Relaxed surfaces of GeSiAs4B2O13 (P21)

Miller indices refer to the conventional cell with roughly a = 9.4 Å, b = 16.1 Å, c = 4.6 Å, beta = 90.7°. A slab's termination, or an adsorbate's site, needn't be the most stable one. Unless it was free, the lattice is the bulk crystal's, which may come from another functional.

A (100) slab (16 As, 8 B, 4 Ge, 52 O and 4 Si atoms), relaxed in r2SCAN with the first 41 atoms held:
84
Lattice="4.6054 0 0 0 16.5255 0 0 0 30.1607" pbc="T T F"
As 4.425 1.322 11.432
O 2.56 6.618 11.608
Si 2.878 8.218 11.618
As 2.499 13.75 11.637
O 1.185 0.222 11.682
O 1.511 9.091 11.754
O 4.197 13.303 11.921
O 0.653 2.72 12.167
O 3.317 4.098 12.18
B 0.074 3.941 12.35
B 0.33 12.204 12.263
O 4.356 10.983 12.446
O 1.692 12.361 12.433
O 0.811 5.04 12.692
O 3.498 0.829 12.859
O 3.823 8.485 12.931
As 2.51 5.488 12.976
O 2.448 14.88 13.005
Si 2.131 16.481 12.995
As 0.584 9.585 13.181
O 1.44 0.373 14.368
Ge 0.731 0.841 15.847
O 0.352 2.556 15.793
As 2.1 7.759 15.935
O 3.904 16.376 16.007
O 3.411 8.932 16.165
As 0.225 11.831 16.193
O 1.922 12.309 16.429
O 1.118 5.006 16.558
O 3.046 6.387 16.585
B 2.481 5.153 16.728
B 2.662 13.416 16.728
O 4.025 13.269 16.898
O 2.097 14.65 16.871
O 3.221 4.046 17.027
O 1.732 0.67 17.291
As 0.313 3.568 17.263
O 1.239 8.114 17.449
As 3.044 16.021 17.521
Ge 4.412 9.104 17.609
O 0.186 10.818 17.663
Ge 0.757 0.949 6.958
As 1.935 7.819 7.035
O 3.993 16.346 7.146
O 0.086 2.576 7.213
O 3.243 8.985 7.326
As 0.19 11.801 7.348
O 2.878 6.419 7.62
O 1.882 12.296 7.609
O 0.936 5.071 7.819
B 2.299 5.226 7.947
B 2.631 13.404 7.874
O 3.994 13.253 8.029
O 2.085 14.655 7.976
O 1.807 0.703 8.41
O 3.039 4.167 8.395
As 0.129 3.678 8.607
O 1.069 8.08 8.562
As 3.058 16.014 8.624
Ge 4.268 9.101 8.759
O 0.116 10.8 8.819
O 3.558 8.633 10.236
O 3.713 8.632 19.087
As 4.5 1.279 20.193
As 2.711 13.63 20.333
O 1.171 0.1 20.427
O 2.709 6.599 20.426
Si 3.046 8.196 20.472
O 1.693 9.082 20.632
O 4.408 13.192 20.619
O 0.773 2.66 20.896
O 3.46 4.068 20.928
B 0.212 3.892 21.097
B 0.536 12.125 21.064
O 1.902 12.274 21.176
O 4.548 10.938 21.38
O 3.467 0.857 21.543
O 0.963 4.975 21.453
O 2.663 14.833 21.612
Si 2.17 16.39 21.739
As 2.655 5.436 21.77
O 4.011 8.424 21.772
As 0.765 9.519 22.081
O 1.47 0.187 23.122

A (110) slab (16 As, 8 B, 4 Ge, 52 O and 4 Si atoms), relaxed in r2SCAN with the first 47 atoms held:
84
Lattice="4.6054 0 0 0.1344 18.7428 0 0 0 30.9746" pbc="T T F"
O 0.983 8.506 11.224
B 2.347 8.715 11.304
O 1.306 3.387 11.479
O 0.217 5.984 11.706
O 3.568 12.899 11.743
B 0.33 16.998 11.838
O 1.692 17.216 11.914
O 3.086 7.881 12.09
As 0.179 7.571 12.524
Ge 0.596 4.498 12.562
O 4.356 16.008 12.575
O 1.511 14.014 12.858
Si 2.878 13.179 13.149
O 3.77 3.701 13.171
O 1.598 5.028 13.916
O 2.56 11.763 13.896
As 0.584 15.122 13.883
O 3.823 14.034 14.182
O 1.963 2.586 14.747
As 2.909 4.102 14.673
B 2.528 1.43 15.203
O 3.891 1.381 15.422
O 1.788 0.313 15.462
As 0.225 18.523 15.479
O 3.317 9.812 15.589
O 0.811 10.884 15.596
As 2.51 11.413 15.635
B 0.074 9.754 15.813
As 4.425 7.011 16.239
O 0.653 8.591 16.228
O 3.411 15.954 16.822
O 1.185 6.159 16.979
As 2.1 14.811 17.173
O 0.186 18.324 17.253
O 3.498 7.249 17.73
Ge 4.412 16.787 18.014
Si 2.131 6.544 18.263
O 1.239 15.838 18.34
As 2.499 3.496 18.353
O 3.046 13.908 18.393
O 4.197 3.235 18.815
O 2.448 5.137 19.026
O 1.118 12.678 19.021
B 2.481 12.888 19.101
O 1.44 7.559 19.276
O 0.352 10.157 19.503
O 3.703 17.072 19.539
O 1.51 15.446 7.686
As 4.511 14.715 7.894
B 2.263 16.237 8.529
O 3.633 16.172 8.474
As 3.217 1.125 8.944
O 3.261 11.829 9.045
O 1.726 2.067 9.108
As 1.974 10.639 9.36
O 1.655 17.108 9.38
O 0.248 14.087 9.527
O 4.021 2.033 10.247
Ge 4.314 12.581 10.242
Si 0.999 2.105 10.585
O 2.921 9.702 10.55
O 1.089 11.571 10.586
As 2.479 18.18 10.623
O 4.143 17.848 11.103
O 1.546 0.846 11.441
B 0.328 2.477 19.684
O 1.694 2.666 19.718
O 3.209 12.096 19.934
Ge 1.257 8.918 20.312
As 0.25 11.788 20.388
O 4.344 1.562 20.507
O 1.704 18.389 20.587
O 2.834 9.43 20.837
Si 2.986 17.44 20.915
O 0.868 13.146 21.473
O 2.459 16.087 21.642
As 0.599 0.593 21.732
O 0.454 8.74 21.896
O 4.009 18.181 21.957
As 3.828 9.987 22.162
B 0.256 13.876 22.437
O 3.494 13.854 22.591
As 2.65 15.311 23.223
O 1.002 14.654 23.302
